Relaxed surfaces of NbLi3Zn2Cd2S8 (P-4)

Miller indices refer to the conventional cell with roughly a = 5.6 Å, c = 11.2 Å. A slab's termination, or an adsorbate's site, needn't be the most stable one. Unless it was free, the lattice is the bulk crystal's, which may come from another functional.

A (001) slab (2 Cd, 3 Li, 1 Nb, 8 S and 2 Zn atoms), relaxed in r2SCAN with the first 6 atoms held:
16
Lattice="5.6831 0 0 0 5.6831 0 0 0 25.5129" pbc="T T F"
S 1.423 1.256 11.342
S 4.26 4.427 11.342
Li 0 2.842 12.725
Zn 2.842 0 12.93
S 4.244 1.423 13.977
S 1.439 4.26 13.977
S 4.43 1.349 8.736
S 1.253 4.334 8.736
Li 2.842 0 9.807
Nb 0 0 10.004
Li 2.842 2.842 9.987
Cd 0 0 15.521
Cd 2.842 2.842 15.553
S 1.493 1.336 17.122
S 4.19 4.347 17.122
Zn 0 2.842 17.274

A (101) slab (6 Cd, 9 Li, 3 Nb, 24 S and 6 Zn atoms), relaxed in r2SCAN with the first 26 atoms held:
48
Lattice="5.6831 0 0 0 12.3264 0 0 0 31.1391" pbc="T T F"
S 4.26 5.367 11.664
S 1.423 11.227 11.671
Li 0 3.409 12.433
Li 2.842 9.453 12.371
S 1.256 7.57 12.996
S 4.244 1.644 13.115
Li 2.842 5.776 13.663
Cd 0 11.939 13.663
S 4.26 9.9 14.225
S 1.423 3.905 14.477
Zn 2.842 1.916 14.86
Zn 0 8.325 14.987
S 4.427 6.261 15.514
S 1.439 0.332 15.64
Nb 0 4.466 16.184
Cd 2.842 10.629 16.184
S 4.26 2.747 16.707
S 1.423 8.607 16.714
Li 2.842 6.833 17.414
Li 0 0.789 17.476
S 1.256 4.949 18.039
S 4.244 11.351 18.158
Li 2.842 3.156 18.706
Cd 0 9.319 18.706
S 4.26 7.28 19.268
S 1.423 1.285 19.521
S 3.943 4.132 7.906
Li 5.569 5.695 7.915
S 4.226 0.13 9.076
Cd 5.261 2.391 9.054
S 1.422 6.597 9.444
Zn 2.804 4.631 9.788
Zn 5.399 11.034 10.285
S 4.407 8.879 10.442
S 1.444 2.965 10.609
Cd 2.838 0.912 11.092
Nb 5.67 7.119 11.141
Zn 2.847 11.631 19.857
Zn 5.616 5.659 20.155
S 4.316 3.68 20.595
S 1.45 10.089 20.793
Cd 2.478 7.828 20.897
Nb 5.549 1.795 21.178
S 4.211 0.046 21.739
S 1.25 6.008 21.926
Li 2.441 4.026 22.152
Li 1.773 11.968 22.42
S 1.127 2.083 22.996

A (111) slab (6 Cd, 9 Li, 3 Nb, 24 S and 6 Zn atoms), relaxed in r2SCAN with the first 18 atoms held:
48
Lattice="8.0372 0 0 4.0186 11.653 0 0 0 25.8806" pbc="T T F"
S 3.901 9.433 10.946
S 8.155 9.354 11.162
Li 6.028 10.692 11.531
Zn 10.046 10.885 11.602
S 6.143 6.331 11.944
S 9.932 6.25 12.165
Li 4.019 7.496 12.497
Nb 8.037 7.496 12.497
S 4.007 3.129 13.018
S 8.048 3.119 13.046
Zn 2.009 4.106 13.393
Li 6.028 4.299 13.464
S 10.061 11.178 13.838
S 6.013 11.17 13.86
Cd 4.019 0.976 14.383
Cd 8.037 0.976 14.383
S 7.92 8.048 14.719
S 4.136 7.968 14.934
S 3.859 10.61 7.392
S 5.602 7.41 8.092
S 9.867 7.868 8.313
Li 9.491 10.621 8.338
Nb 3.863 8.73 8.697
S 3.773 4.163 8.793
S 7.89 4.706 8.937
Zn 5.715 5.115 8.891
Zn 0.073 0.097 9.358
Li 2.053 5.606 9.423
Li 7.661 7.208 9.364
S 5.954 0.793 9.951
S 1.87 1.031 10.214
Cd 4.009 2.517 10.569
Cd 8.185 2.896 10.57
Li 10.055 9.226 15.359
Zn 5.994 9.431 15.355
S 2.038 4.883 15.678
S 6.051 4.811 15.891
Nb 4.027 6.022 16.207
Li 8.067 6.131 16.162
Zn 6.014 2.675 16.714
S 4.007 1.728 16.878
S 7.993 1.67 16.9
Li 1.972 2.901 16.997
S 6.047 9.685 17.617
Cd 3.9 10.889 17.58
Cd 8.119 11.009 17.584
S 9.977 9.512 17.744
S 3.908 6.511 18.289

A (102) slab (6 Cd, 9 Li, 3 Nb, 24 S and 6 Zn atoms), relaxed in r2SCAN with the first 20 atoms held:
48
Lattice="5.6831 0 0 0 15.7745 0 0 0 26.5617" pbc="T T F"
Li 2.842 1.442 11.157
Cd 2.842 9.329 11.157
S 1.439 11.426 11.29
S 1.423 15.184 11.331
S 4.26 5.17 13.008
S 4.427 1.31 13.066
Cd 0 7.282 13.127
S 4.26 13.373 13.073
Nb 0 15.169 13.127
Zn 0 3.434 13.227
Li 0 11.272 13.176
S 4.244 9.382 13.258
Li 2.842 1.244 15.049
S 1.423 3.149 14.953
Zn 2.842 9.082 14.998
S 1.256 15.035 15.039
Cd 2.842 5.234 15.098
Li 2.842 13.122 15.098
S 1.439 7.331 15.231
S 1.423 11.089 15.271
S 1.397 3.26 7.745
S 4.405 5.384 9.149
S 4.288 9.157 9.076
S 4.099 13.438 9.121
Li 5.454 15.357 9.238
S 4.279 1.593 9.29
Nb 5.663 3.404 9.356
Cd 5.268 11.344 9.572
Zn 5.431 7.324 9.678
Li 2.803 5.195 10.929
Zn 2.769 13.213 10.866
S 1.478 7.224 11.142
S 1.334 3.316 11.338
Li 5.066 7.109 16.224
S 4.229 0.983 17.014
Cd 0.043 3.005 17.005
S 4.172 9.132 17.028
Nb 5.563 11 16.982
S 4.319 12.925 17.073
Zn 0.013 14.962 17.11
S 4.32 5.189 17.315
Li 1.872 8.641 17.567
Zn 2.798 4.156 18.375
Cd 2.428 0.824 18.686
Li 2.459 12.76 18.685
S 1.112 10.675 18.819
S 1.129 14.615 19.048
S 1.298 3.008 19.323

A (110) slab (12 Cd, 18 Li, 6 Nb, 48 S and 12 Zn atoms), relaxed in r2SCAN:
96
Lattice="8.0372 0 0 0 21.8763 0 0 0 26.8648" pbc="T T F"
Li 6.075 5.357 7.108
S 4.186 6.867 7.25
S 0.053 1.193 7.445
S 7.896 6.901 7.361
Li 2.021 7.922 7.583
S 0.097 12 7.803
Zn 6.02 7.989 7.943
Zn 0.105 2.846 9.015
S 6.159 20.486 9.172
S 2.158 14.468 9.273
S 6.041 14.587 9.312
S 1.906 20.486 9.33
Nb 8.015 21.743 9.273
S 6.125 4.042 9.381
Cd 3.889 5.608 9.384
S 1.998 9.518 9.529
S 5.916 9.678 9.453
Nb 8.031 10.767 9.546
Li 3.883 11.074 9.519
Li 4.047 21.621 9.487
S 1.867 4.113 9.623
Cd 0.04 5.901 9.673
Cd 0.159 15.735 9.762
Cd 4.012 15.896 9.851
S 7.912 1.335 11.122
Zn 2.002 18.931 11.124
S 0.052 17.792 11.201
Li 6.093 19.083 11.19
S 4.023 17.905 11.275
S 4.104 1.34 11.367
Zn 5.961 2.877 11.394
Zn 6.15 13.659 11.371
Li 2.008 2.743 11.545
S 3.972 6.984 11.482
Zn 2.05 8.215 11.516
S 7.966 12.107 11.462
Li 2.008 13.512 11.452
Li 5.9 8.396 11.58
S 8.009 7.279 11.727
S 4.159 12.167 11.71
S 2.149 20.565 13.064
Nb 4.012 21.869 13.248
S 6.072 14.87 13.299
S 5.891 20.564 13.332
Li 0.01 21.841 13.298
S 6.034 3.921 13.389
Cd 0.014 16.431 13.354
Cd 4.04 16.394 13.365
Cd 3.997 5.456 13.5
Cd 8.023 5.493 13.511
S 2.146 9.626 13.533
S 2.003 14.859 13.476
S 1.966 3.932 13.566
Nb 4.026 10.931 13.617
Li 8.027 10.903 13.567
S 5.888 9.627 13.801
S 0.028 18.217 15.138
S 3.879 1.229 15.155
Li 6.03 13.682 15.32
Zn 5.988 19.153 15.349
Li 2.138 19.334 15.285
S 0.071 1.169 15.403
Li 6.029 2.574 15.413
S 4.065 17.922 15.383
Zn 1.887 2.721 15.493
S 3.933 12.279 15.498
Zn 2.076 13.816 15.471
S 4.014 6.967 15.59
S 7.985 6.854 15.664
Zn 6.035 7.993 15.74
Li 1.944 8.145 15.675
S 0.125 12.273 15.743
Cd 4.025 4.958 17.014
Cd 7.878 4.797 17.103
S 6.17 15.052 17.241
Cd 7.997 16.839 17.192
Li 4.154 0.136 17.346
S 6.039 20.456 17.336
Nb 0.006 21.705 17.319
Li 3.991 10.683 17.378
S 2.121 20.616 17.412
S 6.131 9.548 17.535
S 1.912 14.98 17.483
Cd 4.149 16.547 17.481
S 5.879 3.53 17.592
S 1.996 3.649 17.552
Nb 0.022 10.805 17.592
S 1.878 9.548 17.693
Zn 7.932 13.784 17.85
Zn 2.017 18.927 18.922
S 7.94 1.062 19.062
Li 6.016 18.861 19.282
S 7.984 12.131 19.42
S 0.142 17.839 19.504
S 3.851 17.805 19.615
Li 1.962 16.295 19.757
